Relaxed structures from a DFT study of Pb on In's site in InAl7N8 (Cm)

They can include metastable forms and reference structures, such as a clean host or a free molecule. Learned potentials proposed many of the starting structures, and made any amorphous part.

A periodic cell (Al28In3N32Pb, net moment 1 μB), relaxed in DD-RSH-CAM:
64
Lattice="-5.0701 6.3149 5.4776 5.0701 6.3149 -5.4776 -5.1002 6.3149 -5.4806" pbc="T T T"
Al -0.039 11.026 -8.188
N -0.74 9.464 -7.434
Al -2.627 9.466 -7.301
Al -2.518 12.63 -7.296
N -0.597 12.63 -7.295
Al -2.627 15.794 -7.301
N -2.775 6.315 -5.46
N 1.909 6.315 -5.45
In 0.003 9.473 -5.495
N 2.104 9.476 -5.473
In -5.088 12.63 -5.484
N -2.982 12.63 -5.467
Al -0.065 6.315 -5.432
Al -5.127 9.475 -5.437
N -3.168 9.464 -5.445
Al -0.039 12.63 -5.442
Al -5.127 15.784 -5.437
N -3.168 15.796 -5.445
Al -2.501 7.907 -4.507
Al 2.506 7.899 -4.514
N -5.757 10.945 -4.474
Al -2.547 11.052 -4.525
N -0.668 11.151 -4.488
Al -2.546 14.207 -4.525
N -5.757 14.314 -4.474
N -0.629 7.805 -4.448
N -5.795 8.036 -4.435
N -5.795 17.223 -4.435
N -3.188 4.719 -2.715
Al -0.012 4.752 -2.706
N 1.896 4.753 -2.696
Al -5.109 7.918 -2.711
N -3.188 7.911 -2.715
Al -0.012 7.877 -2.706
N 1.896 7.877 -2.696
Al -5.107 11.026 -2.736
N -3.202 11.018 -2.723
Al -0.03 11.064 -2.746
Al -5.107 14.234 -2.736
N -3.202 14.242 -2.723
N -0.805 12.63 -2.073
N -0.72 6.315 -1.953
N -5.81 9.48 -1.956
Al -2.505 3.155 -1.824
N -0.584 3.151 -1.811
Al -2.609 6.315 -1.827
Al -2.505 9.474 -1.823
N -0.584 9.479 -1.811
Al -7.55 12.63 -1.841
N -5.637 12.63 -1.837
Al -2.665 12.63 -1.845
Pb -10.11 12.63 -0.052
N -3.155 6.315 0.026
In -5.067 9.471 -0.018
N -2.967 9.469 0.004
Al -2.534 4.735 0.951
N -5.738 7.793 0.99
Al -2.534 7.895 0.951
Al -7.571 11.037 0.971
Al -2.565 11.045 0.963
N -5.699 11.14 1.03
Al -5.1 7.881 2.732
N -3.176 4.76 2.763
N -3.176 7.869 2.763

A periodic cell (Al28In3N32Pb, charge -1), relaxed in DD-RSH-CAM:
64
Lattice="-5.0701 6.3149 5.4776 5.0701 6.3149 -5.4776 -5.1002 6.3149 -5.4806" pbc="T T T"
Al -0.061 11.029 -8.213
N -0.743 9.459 -7.437
Al -2.63 9.457 -7.3
Al -2.518 12.63 -7.287
N -0.6 12.63 -7.29
Al -2.63 15.802 -7.3
In 0.009 9.492 -5.503
N 2.098 9.483 -5.484
In -5.094 12.63 -5.476
N -2.988 12.63 -5.458
Al -0.298 6.315 -5.428
N 1.835 6.315 -5.449
Al -5.146 9.441 -5.427
N -3.171 9.452 -5.443
Al -0.039 12.63 -5.442
Al -5.146 15.818 -5.428
N -3.171 15.808 -5.443
Al -2.459 7.899 -4.514
Al 2.464 7.878 -4.525
N -5.76 10.934 -4.489
Al -2.546 11.048 -4.522
N -0.671 11.161 -4.486
Al -2.547 14.212 -4.522
N -5.76 14.326 -4.489
N -0.588 7.879 -4.392
N -5.855 8.029 -4.433
N -5.855 17.23 -4.433
Al -5.095 11.019 -2.757
Al -5.095 14.24 -2.757
N -3.197 4.726 -2.729
Al 0.003 4.736 -2.676
N 1.899 4.753 -2.672
Al -5.132 7.915 -2.735
N -3.197 7.904 -2.728
Al 0.003 7.894 -2.676
N 1.899 7.877 -2.672
N -3.199 11.003 -2.73
Al -0.053 11.089 -2.729
N -3.199 14.257 -2.73
N -5.813 9.486 -1.96
N -0.852 12.63 -2.043
N -0.722 6.315 -1.949
Al -7.511 12.63 -1.859
N -5.597 12.63 -1.938
N -0.588 3.137 -1.796
Al -2.507 3.16 -1.829
Al -2.615 6.315 -1.836
Al -2.507 9.469 -1.829
N -0.588 9.492 -1.796
Al -2.698 12.63 -1.82
N -3.154 6.315 0.023
In -5.061 9.453 -0.025
N -2.971 9.462 -0.007
Pb -10.027 12.63 -0.039
N -7.421 12.63 -0.013
Al -2.535 4.728 0.949
Al -2.535 7.902 0.949
N -5.741 7.783 0.992
Al -7.529 11.046 0.963
Al -2.606 11.067 0.953
N -5.658 11.066 1.086
Al -5.123 7.856 2.749
N -3.185 4.764 2.758
N -3.185 7.866 2.757
